Relaxed structures from a DFT study of interstitial H in amorphous In-Ga oxide (In:Ga = 3:1)

They can include metastable forms and reference structures, such as a clean host or a free molecule. Learned potentials proposed many of the starting structures, and made any amorphous part.

A periodic cell (Ga18HIn54O108, charge +1), relaxed in HSE06:
181
Lattice="13.2832 0 0 0 13.2832 0 0 0 13.2832" pbc="T T T"
O 13.127 0.353 0.033
O 6.903 4.684 0.002
In 10.901 2.043 0.137
In 0.708 2.691 0.117
O 7.957 12.432 0.073
O 5.082 2.248 0.255
O 3.999 4.763 0.281
O 13.052 5.156 0.281
O 10.334 11.481 0.314
O 5.74 7.495 0.381
O 12.926 11.03 0.351
In 12.244 7.223 0.841
O 5.112 12.608 0.982
Ga 9.346 12.778 1.239
Ga 11.348 10.15 1.33
In 3.763 1.023 1.408
In 9.566 5.409 1.355
O 3.114 8.809 1.438
Ga 8.396 8.878 1.522
O 2.071 12.882 1.511
O 12.287 2.834 1.582
In 6.603 3.408 1.625
O 10.578 0.749 1.733
O 7.465 1.524 1.66
H 0.668 10.233 1.728
O 6.833 9.786 1.766
In 3.031 11.041 1.803
In 0.02 12.661 1.99
O 1.735 3.18 2.053
In 5.156 8.473 2.115
O 8.773 7.198 2.169
In 3.253 4.726 2.331
O 11.339 5.955 2.424
O 12.179 8.699 2.362
O 9.748 9.734 2.438
In 13.079 4.665 2.471
O 1.461 5.892 2.497
O 1.145 10.494 2.541
In 6.409 11.671 2.469
O 8.114 4.57 2.623
O 4.972 3.626 2.84
O 11.839 11.425 2.836
O 8.57 12.364 2.911
O 4.027 6.626 2.951
In 2.165 7.761 3.041
O 4.604 10.577 2.953
O 3.356 1.126 3.4
In 11.601 1.902 3.399
O 13.257 0.643 3.684
In 7.923 1.024 3.711
In 10.649 7.861 3.655
In 7.58 6.22 3.781
O 6.247 7.894 3.868
O 6.099 13.163 3.867
In 1.632 2.3 4.023
In 10.053 11.262 4.019
In 13.081 9.994 4.09
O 9.734 2.119 4.16
O 12.909 3.446 4.254
O 0.689 8.142 4.378
O 3.581 8.646 4.533
Ga 4.446 0.225 4.555
Ga 4.631 7.048 4.702
O 7.085 2.541 4.906
In 5.147 3.515 4.918
O 2.998 3.87 4.889
O 8.815 7.759 4.851
O 11.238 9.592 4.911
Ga 4.455 10.26 4.854
O 5.728 5.572 4.958
O 6.309 10.421 4.971
Ga 7.371 8.885 5.247
O 11.408 6.76 5.289
O 3.733 11.968 5.262
In 8.982 3.448 5.518
O 8.755 10.411 5.52
O 8.293 5.344 5.563
O 0.487 11.254 5.635
O 10.985 12.344 5.715
O 4.593 1.572 5.842
In 13.064 13.27 5.847
O 8.239 0.229 5.934
O 1.501 1.407 5.93
In 13.281 7.166 6.056
O 11.786 1.687 6.256
O 3.562 6.701 6.324
In 7.299 11.702 6.321
In 12.415 3.699 6.411
O 0.619 5.221 6.428
In 9.751 6.628 6.562
In 2.611 4.888 6.716
O 6.509 7.956 6.661
In 10.478 10.231 6.748
O 4.297 9.802 6.767
In 10.081 0.626 6.93
In 6.701 1.595 6.889
Ga 3.048 1.704 6.888
O 10.485 4.481 6.859
In 6.558 5.806 6.916
O 5.949 3.733 7.018
Ga 3.117 8.368 7.043
O 1.313 8.657 7.009
Ga 0.69 10.405 7.259
O 5.86 12.824 7.288
O 8.784 2.39 7.41
In 3.93 11.841 7.369
O 10.199 8.373 7.695
O 3.103 3.239 7.901
O 13.143 12.798 7.98
O 3.231 0.389 8.133
O 12.632 6.942 8.116
O 12.316 10.073 8.117
O 7.42 10.497 8.072
O 8.331 5.997 8.182
O 2.064 11.11 8.247
O 9.923 11.684 8.197
In 5.827 9.177 8.33
O 12.912 3.803 8.532
In 9.203 4.101 8.618
O 5.435 5.765 8.759
Ga 11.69 8.362 8.769
O 6.172 1.682 8.902
O 3.75 8.358 8.852
Ga 0.152 5.548 8.98
In 5.511 3.598 9.122
O 2.067 5.426 9.084
In 1.514 13.18 9.146
O 10.792 0.86 9.198
O 4.78 11.145 9.249
In 11.684 12.025 9.202
Ga 8.536 11.102 9.362
In 5.842 13.038 9.515
In 2.151 3.372 9.847
O 6.847 8.18 9.843
In 12.149 2.386 9.889
O 7.405 4.263 9.902
Ga 7.212 6.309 9.873
In 3.875 6.564 9.947
O 7.913 12.769 9.875
O 0.885 1.723 9.95
In 2.97 10.25 9.989
O 10.313 3.633 10.32
O 11.506 8.414 10.543
In 9.178 0.912 10.607
O 4.104 3.432 10.674
O 12.974 5.636 10.761
O 2.32 12.286 10.774
O 9.327 10.454 10.852
O 1.416 9.385 10.991
O 12.354 11.564 11.047
O 8.617 6.312 11.148
O 5.645 6.363 11.254
O 5.363 13.261 11.515
O 4.273 9.416 11.561
O 2.934 6.826 11.75
In 9.842 7.968 11.739
In 8.256 4.114 11.787
In 6.21 8.501 11.824
In 12.839 9.535 11.821
O 7.977 1.99 11.853
In 11.476 4.785 11.942
O 6.627 10.544 11.888
O 12.331 2.817 11.996
O 1.866 3.86 11.993
O 10.573 0.461 12.089
In 1.201 5.888 12.214
In 4.844 11.449 12.312
Ga 8.382 10.845 12.383
Ga 3.707 3.188 12.491
Ga 11.764 12.355 12.614
In 1.73 12.836 12.62
In 2.586 8.724 12.651
In 6.614 0.809 13.008
O 2.557 1.587 12.998
Ga 5.426 5.795 12.988
O 10.605 6.385 12.985
O 8.442 8.983 12.957
O 2.906 11.051 13.045
O 0.644 7.85 13.066
O 11.284 8.935 13.132
O 9.843 3.845 13.214

A periodic cell (Ga18HIn54O108, charge +1), relaxed in r2SCAN:
181
Lattice="13.2832 0 0 0 13.2832 0 0 0 13.2832" pbc="T T T"
O 7.926 12.466 0.036
O 12.882 0.424 0.146
O 6.891 4.702 0.07
In 10.997 1.99 0.181
O 5.064 2.269 0.239
In 0.676 3.163 0.252
O 3.976 4.825 0.344
O 13.134 5.18 0.288
O 5.692 7.539 0.349
O 12.844 11.03 0.324
O 10.221 11.414 0.298
In 12.316 7.205 0.883
O 5.103 12.545 0.939
O 2.1 12.922 1.074
Ga 9.291 12.787 1.235
In 3.742 0.997 1.342
In 9.562 5.335 1.35
Ga 11.394 10.125 1.343
O 3.047 8.828 1.491
Ga 8.392 8.827 1.454
O 7.421 1.483 1.683
O 12.187 2.977 1.7
In 6.58 3.382 1.67
O 6.842 9.788 1.665
O 10.473 0.773 1.78
In 2.919 11.068 1.784
O 8.56 7.085 1.982
In 0.139 12.56 1.975
In 5.151 8.502 2.098
O 1.64 3.299 2.198
In 3.206 4.756 2.433
O 12.303 8.708 2.381
O 9.771 9.583 2.429
O 11.295 6.009 2.468
In 6.383 11.639 2.473
O 1.387 5.953 2.626
O 8.172 4.449 2.687
In 13.008 4.727 2.718
O 11.765 11.437 2.78
O 4.906 3.566 2.852
O 4.56 10.542 2.921
O 1.263 11.021 2.913
O 8.52 12.299 2.898
O 4.009 6.661 2.967
In 2.145 7.81 3.116
O 3.242 1.011 3.344
In 11.592 1.827 3.416
O 0.001 0.625 3.689
In 7.909 0.979 3.724
In 7.611 6.186 3.739
In 10.743 7.875 3.682
O 6.251 7.899 3.844
O 6.039 13.16 3.855
In 10.046 11.222 3.984
In 1.595 2.242 4.069
In 13.154 10.077 4.056
O 9.746 2.008 4.249
O 12.887 3.409 4.395
Ga 4.378 0.202 4.533
O 0.703 8.198 4.484
Ga 4.683 7.028 4.699
O 3.562 8.624 4.685
O 8.856 7.712 4.768
Ga 4.451 10.268 4.833
O 7.066 2.519 4.91
In 5.121 3.492 4.931
O 2.962 3.889 4.902
O 5.786 5.542 4.892
O 11.303 9.586 4.906
O 6.317 10.411 4.887
Ga 7.416 8.867 5.179
O 11.457 6.688 5.292
O 3.704 11.944 5.28
In 8.996 3.408 5.521
O 8.755 10.356 5.498
O 8.347 5.319 5.565
O 10.983 12.309 5.674
O 4.521 1.539 5.84
O 0.473 11.216 5.772
O 8.206 0.182 5.9
In 13.067 13.213 5.917
O 1.471 1.394 6.01
In 0.005 7.166 6.117
O 3.644 6.63 6.326
In 7.271 11.661 6.295
O 11.786 1.603 6.361
In 12.463 3.574 6.522
In 9.797 6.586 6.573
O 6.564 7.923 6.605
O 0.597 5.199 6.672
In 10.51 10.234 6.726
In 2.643 4.857 6.782
O 4.375 9.807 6.786
In 10.045 0.544 6.946
In 6.676 1.558 6.874
O 10.551 4.421 6.936
In 6.6 5.772 6.883
Ga 3.183 8.347 6.925
Ga 3.028 1.628 6.967
O 5.897 3.733 6.993
O 1.37 8.585 7.123
Ga 0.683 10.317 7.341
O 5.831 12.796 7.273
O 8.753 2.337 7.411
In 3.919 11.805 7.386
O 10.171 8.37 7.682
O 3.095 3.173 7.969
O 12.547 6.91 8.127
O 7.431 10.478 8.062
O 9.889 11.741 8.108
O 13.111 12.798 8.096
O 3.192 0.323 8.238
O 8.37 5.948 8.183
O 12.291 10.041 8.171
In 5.905 9.093 8.308
O 2.065 11.035 8.34
In 9.218 4.029 8.635
O 13.19 3.591 8.694
O 5.504 5.765 8.744
O 3.843 8.281 8.793
Ga 11.636 8.341 8.802
O 6.055 1.688 8.856
Ga 0.193 5.504 8.878
In 5.48 3.607 9.117
O 2.111 5.45 9.066
O 10.777 0.814 9.242
O 4.768 11.135 9.291
Ga 8.499 11.203 9.328
In 11.59 11.98 9.277
In 1.504 12.962 9.271
In 5.762 13.059 9.509
O 7.855 12.887 9.709
O 6.986 8.134 9.822
In 2.061 3.327 9.859
O 7.416 4.215 9.902
Ga 7.276 6.254 9.864
In 3.932 6.495 9.942
In 3.083 10.008 9.925
In 12.178 2.234 9.993
O 10.362 3.528 10.309
O 0.943 1.469 10.354
In 9.14 0.91 10.626
O 12.873 5.667 10.647
O 11.503 8.472 10.576
O 4.075 3.499 10.68
O 9.501 10.811 10.787
O 1.488 9.334 10.996
O 12.455 11.627 11.068
O 2.277 12.252 11.062
O 8.697 6.216 11.154
O 5.723 6.324 11.258
O 4.404 9.331 11.536
O 5.296 13.269 11.515
O 2.989 6.787 11.736
O 6.783 10.583 11.706
O 7.889 1.982 11.834
In 8.2 4.075 11.831
In 9.919 7.863 11.795
In 6.366 8.497 11.807
O 1.822 4.018 11.879
In 11.412 4.751 11.861
In 12.899 9.576 11.866
In 1.122 6.004 12.031
O 10.536 0.447 12.096
O 12.381 2.851 12.053
H 2.468 11.327 12.302
In 4.965 11.39 12.264
In 1.417 0.289 12.352
Ga 8.52 10.906 12.357
Ga 3.696 3.33 12.501
Ga 11.705 12.315 12.639
In 2.679 8.632 12.677
O 8.466 8.976 12.856
In 6.569 0.806 13.016
Ga 5.423 5.822 13.01
O 10.68 6.321 13.027
O 0.657 7.864 13.019
O 2.992 10.814 12.991
O 2.479 1.949 13.121
O 9.838 3.786 13.19
O 11.303 8.886 13.166

A periodic cell (Ga18HIn54O108, charge +1), relaxed in HSE06:
181
Lattice="13.2832 0 0 0 13.2832 0 0 0 13.2832" pbc="T T T"
O 12.868 0.407 0.143
O 6.865 4.674 0.056
O 7.915 12.463 0.064
In 11.001 2.001 0.173
O 5.042 2.248 0.24
In 0.678 3.191 0.247
O 3.968 4.819 0.336
O 13.156 5.193 0.292
O 12.827 11.025 0.318
O 10.211 11.411 0.313
O 5.675 7.535 0.355
In 12.314 7.212 0.873
O 5.091 12.544 0.927
O 2.091 12.911 1.079
Ga 9.301 12.788 1.238
In 3.733 0.972 1.326
Ga 11.391 10.121 1.345
In 9.584 5.344 1.355
O 3.043 8.821 1.491
Ga 8.396 8.818 1.473
O 7.395 1.496 1.695
O 12.192 2.988 1.687
In 6.579 3.389 1.677
O 6.85 9.776 1.717
O 10.451 0.807 1.771
In 2.907 11.052 1.788
O 8.571 7.077 1.993
In 0.128 12.552 1.97
In 5.153 8.501 2.106
O 1.64 3.311 2.2
In 3.211 4.757 2.426
O 12.293 8.701 2.379
O 9.776 9.577 2.442
In 6.378 11.65 2.436
O 11.313 6.008 2.461
O 8.171 4.467 2.666
In 13.02 4.729 2.718
O 1.401 5.943 2.655
O 11.76 11.435 2.78
O 4.927 3.618 2.863
O 4.558 10.543 2.917
O 1.249 11.019 2.9
O 8.534 12.31 2.905
O 4.006 6.663 2.977
In 2.156 7.801 3.123
O 3.266 1.019 3.328
In 11.584 1.842 3.39
O 13.263 0.635 3.665
In 7.907 0.976 3.723
In 7.618 6.182 3.742
In 10.754 7.887 3.688
O 6.253 7.882 3.845
O 6.048 13.142 3.838
In 1.597 2.231 4.044
In 10.05 11.221 3.989
In 13.157 10.081 4.056
O 9.753 2.003 4.266
O 12.869 3.409 4.383
Ga 4.391 0.198 4.522
O 0.713 8.209 4.475
Ga 4.69 7.018 4.704
O 3.582 8.624 4.698
O 8.861 7.708 4.767
Ga 4.469 10.27 4.837
O 7.068 2.507 4.914
In 5.127 3.492 4.936
O 2.974 3.861 4.913
O 5.794 5.538 4.913
O 11.309 9.604 4.903
O 6.327 10.393 4.919
Ga 7.42 8.856 5.182
O 11.463 6.723 5.301
O 3.734 11.944 5.29
In 8.985 3.404 5.522
O 8.765 10.358 5.508
O 8.352 5.314 5.56
O 10.979 12.319 5.682
O 4.533 1.533 5.828
O 0.46 11.231 5.765
O 8.201 0.179 5.919
In 13.07 13.225 5.912
O 1.484 1.369 5.96
In 0.018 7.177 6.113
O 3.628 6.623 6.319
In 7.28 11.652 6.306
O 11.804 1.606 6.396
In 12.449 3.592 6.506
O 0.596 5.207 6.63
In 9.798 6.585 6.56
O 6.577 7.905 6.609
In 10.518 10.231 6.727
In 2.625 4.851 6.761
O 4.385 9.809 6.803
In 10.048 0.56 6.914
Ga 3.023 1.631 6.934
In 6.677 1.554 6.874
O 10.544 4.43 6.92
In 6.607 5.755 6.892
Ga 3.19 8.349 6.906
O 5.907 3.723 7.003
O 1.382 8.609 7.095
Ga 0.695 10.338 7.335
O 5.848 12.79 7.285
O 8.765 2.347 7.406
In 3.937 11.807 7.397
O 10.197 8.36 7.667
O 3.054 3.169 7.94
O 12.595 6.931 8.132
O 7.422 10.481 8.078
O 9.914 11.722 8.13
O 13.156 12.795 8.092
O 3.183 0.324 8.198
O 8.371 5.94 8.181
O 12.302 10.043 8.157
In 5.918 9.073 8.288
O 2.076 11.038 8.346
In 9.228 4.036 8.63
O 13.158 3.618 8.661
O 5.51 5.744 8.755
O 3.849 8.269 8.782
Ga 11.651 8.344 8.798
O 6.067 1.68 8.851
Ga 0.195 5.505 8.886
In 5.511 3.596 9.133
O 2.11 5.435 9.066
In 11.631 12.011 9.244
O 10.795 0.825 9.274
O 4.745 11.167 9.318
Ga 8.519 11.185 9.334
In 1.537 12.983 9.275
In 5.794 13.055 9.51
O 7.876 12.866 9.735
O 6.945 8.126 9.83
In 2.081 3.331 9.85
O 7.434 4.214 9.912
Ga 7.277 6.254 9.873
In 3.933 6.493 9.932
In 3.081 9.978 9.903
In 12.187 2.269 9.977
O 0.943 1.504 10.319
O 10.389 3.568 10.287
In 9.152 0.887 10.644
O 11.492 8.46 10.572
O 4.082 3.466 10.673
O 12.881 5.657 10.654
O 9.43 10.732 10.82
O 1.481 9.383 11.012
O 12.386 11.601 11.062
O 2.242 12.295 11.085
O 8.686 6.229 11.164
O 5.704 6.323 11.264
O 4.368 9.332 11.527
O 5.332 13.264 11.51
O 2.962 6.81 11.701
O 7.902 1.979 11.831
In 8.198 4.075 11.84
In 9.911 7.874 11.804
In 6.319 8.488 11.809
O 6.729 10.549 11.807
O 1.832 4.02 11.871
In 11.41 4.758 11.853
In 12.88 9.575 11.855
In 1.124 6.002 12.026
O 10.512 0.442 12.132
O 12.378 2.86 12.051
In 4.928 11.406 12.245
H 2.448 11.327 12.325
In 1.393 0.307 12.37
Ga 8.478 10.883 12.389
Ga 3.692 3.317 12.498
Ga 11.684 12.301 12.64
In 2.657 8.639 12.67
O 8.464 8.961 12.884
In 6.576 0.814 13.017
Ga 5.417 5.816 13.013
O 10.689 6.322 13.018
O 0.65 7.859 13.005
O 2.99 10.823 12.995
O 2.454 1.953 13.132
O 9.839 3.799 13.184
O 11.305 8.883 13.164

A periodic cell (Ga18HIn54O108, charge +1), relaxed in r2SCAN:
181
Lattice="13.2832 0 0 0 13.2832 0 0 0 13.2832" pbc="T T T"
O 13.184 0.416 0.021
O 7.936 12.457 0.041
In 10.91 2.106 0.113
In 0.756 2.492 0.113
O 6.976 4.759 0.063
O 5.131 2.303 0.238
O 0.666 8.328 0.238
O 10.262 11.513 0.235
O 3.983 4.761 0.254
O 13.007 5.424 0.261
O 12.858 11.13 0.263
O 5.723 7.51 0.401
In 12.085 7.284 0.798
H 0.581 9.001 0.94
O 5.157 12.694 0.958
Ga 9.317 12.836 1.214
In 9.43 5.439 1.287
Ga 11.303 10.213 1.3
In 3.732 1.14 1.444
O 2.132 12.95 1.446
O 3.121 8.791 1.503
Ga 8.338 8.878 1.506
O 12.344 2.9 1.556
In 6.649 3.372 1.621
O 10.575 0.798 1.682
O 7.516 1.483 1.656
O 6.795 9.819 1.722
O 1.963 2.93 1.942
In 2.955 11.038 1.907
In 0.123 12.514 2.015
O 8.645 7.186 2.139
In 5.148 8.504 2.146
In 3.277 4.634 2.339
O 12.136 8.732 2.324
O 11.222 5.987 2.397
O 9.707 9.707 2.411
In 6.401 11.719 2.427
In 12.96 4.741 2.475
O 1.466 5.753 2.497
O 8.139 4.508 2.677
O 1.129 10.731 2.68
O 4.987 3.497 2.82
O 11.73 11.465 2.762
O 4.032 6.547 2.946
O 8.566 12.364 2.881
In 2.17 7.662 3.03
O 4.619 10.62 2.974
In 11.635 1.87 3.356
O 3.361 1.042 3.458
O 0.007 0.618 3.663
In 7.942 1.007 3.724
In 10.63 7.876 3.651
In 7.567 6.195 3.787
O 6.239 7.884 3.878
O 6.136 13.127 3.938
In 1.637 2.244 3.991
In 13.123 9.97 4.026
In 10.038 11.253 3.998
O 9.774 2.07 4.167
O 12.939 3.444 4.221
O 0.649 8.049 4.311
O 3.586 8.611 4.489
Ga 4.469 0.173 4.593
Ga 4.633 7.017 4.691
O 3.005 3.857 4.822
O 8.814 7.745 4.846
O 7.108 2.539 4.909
In 5.157 3.465 4.905
O 5.73 5.532 4.938
O 11.273 9.581 4.888
Ga 4.439 10.231 4.857
O 6.29 10.384 5.01
O 11.401 6.714 5.257
Ga 7.368 8.867 5.256
O 3.721 11.934 5.3
In 9.024 3.45 5.482
O 8.761 10.392 5.502
O 8.299 5.332 5.577
O 0.472 11.222 5.647
O 10.99 12.328 5.718
In 13.084 13.242 5.824
O 8.247 0.215 5.924
O 1.493 1.42 5.948
O 4.608 1.543 5.874
In 13.267 7.135 6.035
O 11.81 1.676 6.224
O 3.576 6.668 6.317
In 7.302 11.687 6.313
In 12.462 3.658 6.421
O 0.638 5.198 6.469
In 9.761 6.621 6.568
In 2.642 4.843 6.678
O 6.507 7.926 6.666
In 10.505 10.235 6.724
O 4.266 9.744 6.769
In 10.091 0.638 6.902
In 6.719 1.58 6.897
Ga 3.049 1.651 6.902
O 10.529 4.465 6.866
In 6.555 5.783 6.91
O 5.927 3.712 7.018
O 1.297 8.611 6.989
Ga 3.101 8.313 7.064
Ga 0.687 10.367 7.244
O 5.863 12.806 7.307
O 8.788 2.39 7.389
In 3.923 11.798 7.391
O 10.201 8.378 7.694
O 3.113 3.206 7.898
O 13.145 12.832 7.96
O 12.602 6.905 8.097
O 12.322 10.073 8.126
O 7.421 10.462 8.06
O 3.235 0.361 8.175
O 8.338 5.999 8.177
O 9.889 11.664 8.187
In 5.809 9.156 8.336
O 2.045 11.065 8.262
O 13.012 3.758 8.584
In 9.206 4.096 8.601
O 5.447 5.769 8.768
Ga 11.706 8.357 8.756
O 6.249 1.657 8.94
O 3.706 8.304 8.879
Ga 0.18 5.55 8.971
In 5.497 3.567 9.111
O 2.088 5.414 9.129
In 11.658 12.069 9.147
O 10.757 0.883 9.152
O 4.785 11.074 9.238
In 1.504 13.112 9.176
Ga 8.539 11.029 9.363
In 5.859 12.986 9.515
In 2.102 3.312 9.813
Ga 7.179 6.299 9.844
O 6.853 8.175 9.849
In 12.142 2.361 9.933
O 7.393 4.248 9.878
O 0.869 1.636 10.036
In 3.854 6.515 10
In 2.959 10.17 9.99
O 7.928 12.683 9.951
O 10.316 3.647 10.317
O 11.554 8.406 10.534
In 9.136 0.934 10.572
O 4.074 3.487 10.645
O 12.992 5.69 10.757
O 9.331 10.317 10.841
O 2.347 12.178 10.777
O 1.385 9.305 11.034
O 12.361 11.67 10.994
O 8.582 6.322 11.114
O 5.606 6.345 11.28
O 4.305 9.391 11.547
O 5.308 13.267 11.484
In 9.785 8.051 11.634
In 8.238 4.127 11.763
O 2.842 6.865 11.819
In 6.262 8.51 11.848
In 12.794 9.687 11.765
O 6.653 10.582 11.826
O 7.957 2.002 11.856
In 11.437 4.862 11.896
O 10.618 0.543 12.017
O 12.354 2.914 12.012
O 1.845 3.768 11.999
In 1.248 5.733 12.201
In 4.86 11.448 12.341
Ga 8.41 10.867 12.38
Ga 3.734 3.162 12.458
Ga 11.769 12.445 12.597
In 1.789 12.802 12.613
In 2.651 8.786 12.702
O 2.669 1.527 12.863
O 10.495 6.445 12.928
O 8.385 8.976 12.941
In 6.573 0.795 12.994
Ga 5.434 5.801 13.032
O 11.25 9.003 13.072
O 2.943 10.994 13.11
O 9.834 3.883 13.184

A periodic cell (Ga18HIn54O108, charge +1), relaxed in HSE06:
181
Lattice="13.2832 0 0 0 13.2832 0 0 0 13.2832" pbc="T T T"
O 6.915 4.69 0.009
O 13.239 11.295 0.012
O 13.127 0.509 0.14
In 10.91 2.13 0.108
In 0.75 2.487 0.127
O 5.138 2.234 0.238
O 3.958 4.709 0.238
O 13.054 5.45 0.251
O 0.705 8.356 0.334
O 10.521 11.608 0.334
O 5.721 7.458 0.384
In 12.152 7.298 0.819
O 5.249 12.639 0.934
H 0.606 9.095 0.956
Ga 9.392 12.806 1.222
In 9.528 5.444 1.335
In 3.808 0.957 1.366
Ga 11.202 10.158 1.389
O 3.148 8.759 1.504
Ga 8.332 8.863 1.543
O 2.15 12.867 1.476
O 12.271 2.948 1.555
In 6.633 3.375 1.607
O 10.468 0.908 1.715
O 7.491 1.498 1.657
O 6.779 9.776 1.757
In 2.927 10.944 1.922
O 1.756 3.101 1.996
In 0.13 12.508 2.041
In 5.152 8.449 2.132
O 8.725 7.194 2.188
In 3.262 4.656 2.323
O 11.297 5.968 2.411
O 12.059 8.705 2.372
O 9.648 9.773 2.44
In 13.051 4.706 2.457
O 1.488 5.81 2.522
In 6.402 11.664 2.476
O 8.139 4.541 2.637
O 1.083 10.659 2.637
O 5.011 3.621 2.817
O 11.761 11.431 2.759
O 8.583 12.369 2.878
O 4.037 6.571 2.96
O 4.601 10.606 2.982
In 2.176 7.688 3.052
In 11.611 1.912 3.327
O 3.405 1.111 3.369
O 13.251 0.631 3.644
In 7.94 1.007 3.701
In 10.63 7.842 3.696
In 7.566 6.191 3.787
O 6.248 7.87 3.876
O 6.121 13.14 3.893
In 1.63 2.243 3.956
In 13.113 9.966 4.05
In 10.048 11.282 4.035
O 12.907 3.445 4.235
O 9.791 2.02 4.279
O 0.645 8.063 4.321
Ga 4.452 0.199 4.548
O 3.584 8.617 4.545
Ga 4.636 7.018 4.702
O 3.007 3.841 4.802
O 7.096 2.536 4.881
In 5.155 3.475 4.888
O 8.813 7.747 4.872
O 11.255 9.603 4.893
Ga 4.45 10.247 4.864
O 5.726 5.537 4.964
O 6.306 10.393 4.998
O 11.403 6.745 5.313
Ga 7.361 8.861 5.265
O 3.742 11.959 5.293
In 8.978 3.465 5.477
O 8.761 10.399 5.522
O 8.285 5.343 5.57
O 0.461 11.245 5.629
O 10.982 12.372 5.704
O 4.601 1.547 5.844
In 13.091 13.265 5.816
O 8.213 0.214 5.926
O 1.533 1.368 5.867
In 13.28 7.159 6.056
O 11.863 1.69 6.3
O 3.552 6.662 6.313
In 7.303 11.68 6.333
In 12.43 3.698 6.408
O 0.631 5.216 6.451
In 2.621 4.835 6.617
In 9.746 6.614 6.586
O 6.484 7.924 6.664
In 10.49 10.188 6.738
In 10.079 0.719 6.79
O 4.277 9.776 6.774
In 6.699 1.58 6.88
Ga 3.04 1.654 6.872
O 10.495 4.476 6.854
In 6.536 5.776 6.923
O 5.924 3.697 7.021
Ga 3.099 8.338 7.015
O 1.304 8.659 6.958
Ga 0.68 10.413 7.242
O 5.865 12.801 7.312
O 8.771 2.41 7.366
In 3.924 11.821 7.392
O 10.21 8.347 7.721
O 3.049 3.216 7.848
O 13.201 12.786 7.939
O 12.663 6.945 8.124
O 12.317 10.068 8.098
O 7.397 10.455 8.069
O 3.211 0.373 8.154
O 8.317 5.98 8.175
O 9.894 11.605 8.189
In 5.786 9.158 8.328
O 2.057 11.073 8.263
O 12.94 3.8 8.558
In 9.205 4.09 8.601
O 5.432 5.736 8.773
O 3.694 8.303 8.839
Ga 11.722 8.367 8.776
O 6.251 1.647 8.92
Ga 0.174 5.546 8.986
O 10.747 0.908 9.141
In 5.525 3.556 9.13
In 11.649 12.135 9.076
O 2.072 5.385 9.197
O 4.769 11.097 9.249
In 1.517 13.121 9.202
Ga 8.55 11.001 9.35
In 5.889 12.983 9.509
In 2.134 3.288 9.803
Ga 7.184 6.291 9.848
O 6.79 8.15 9.838
In 12.124 2.405 9.921
O 7.404 4.251 9.895
O 0.843 1.665 9.958
In 3.829 6.532 9.967
In 2.938 10.166 9.975
O 7.944 12.647 9.967
O 10.316 3.695 10.313
In 9.164 0.882 10.589
O 4.086 3.367 10.642
O 11.538 8.452 10.552
O 12.974 5.7 10.762
O 9.252 10.255 10.849
O 2.323 12.185 10.816
O 12.271 11.702 10.932
O 1.373 9.31 11.035
O 8.569 6.354 11.136
O 5.56 6.322 11.263
O 4.246 9.355 11.503
O 5.393 13.232 11.489
In 9.796 8.06 11.664
In 12.795 9.761 11.732
O 7.997 1.982 11.85
In 8.249 4.118 11.771
O 2.822 6.854 11.8
In 6.154 8.444 11.815
In 11.447 4.885 11.915
O 6.566 10.484 11.899
O 10.652 0.58 12.015
O 12.352 2.94 12.004
O 1.846 3.715 11.98
In 1.263 5.676 12.15
Ga 8.303 10.805 12.343
In 4.825 11.45 12.311
Ga 3.725 3.081 12.468
Ga 11.849 12.509 12.577
In 2.623 8.761 12.693
In 1.65 12.612 12.679
O 2.64 1.493 12.943
In 6.642 0.768 13.004
Ga 5.4 5.75 13.005
O 10.542 6.49 12.955
O 8.46 9.002 13.002
O 11.349 9.076 13.116
O 2.999 10.946 13.136
O 9.84 3.925 13.179
O 8.062 12.412 13.275
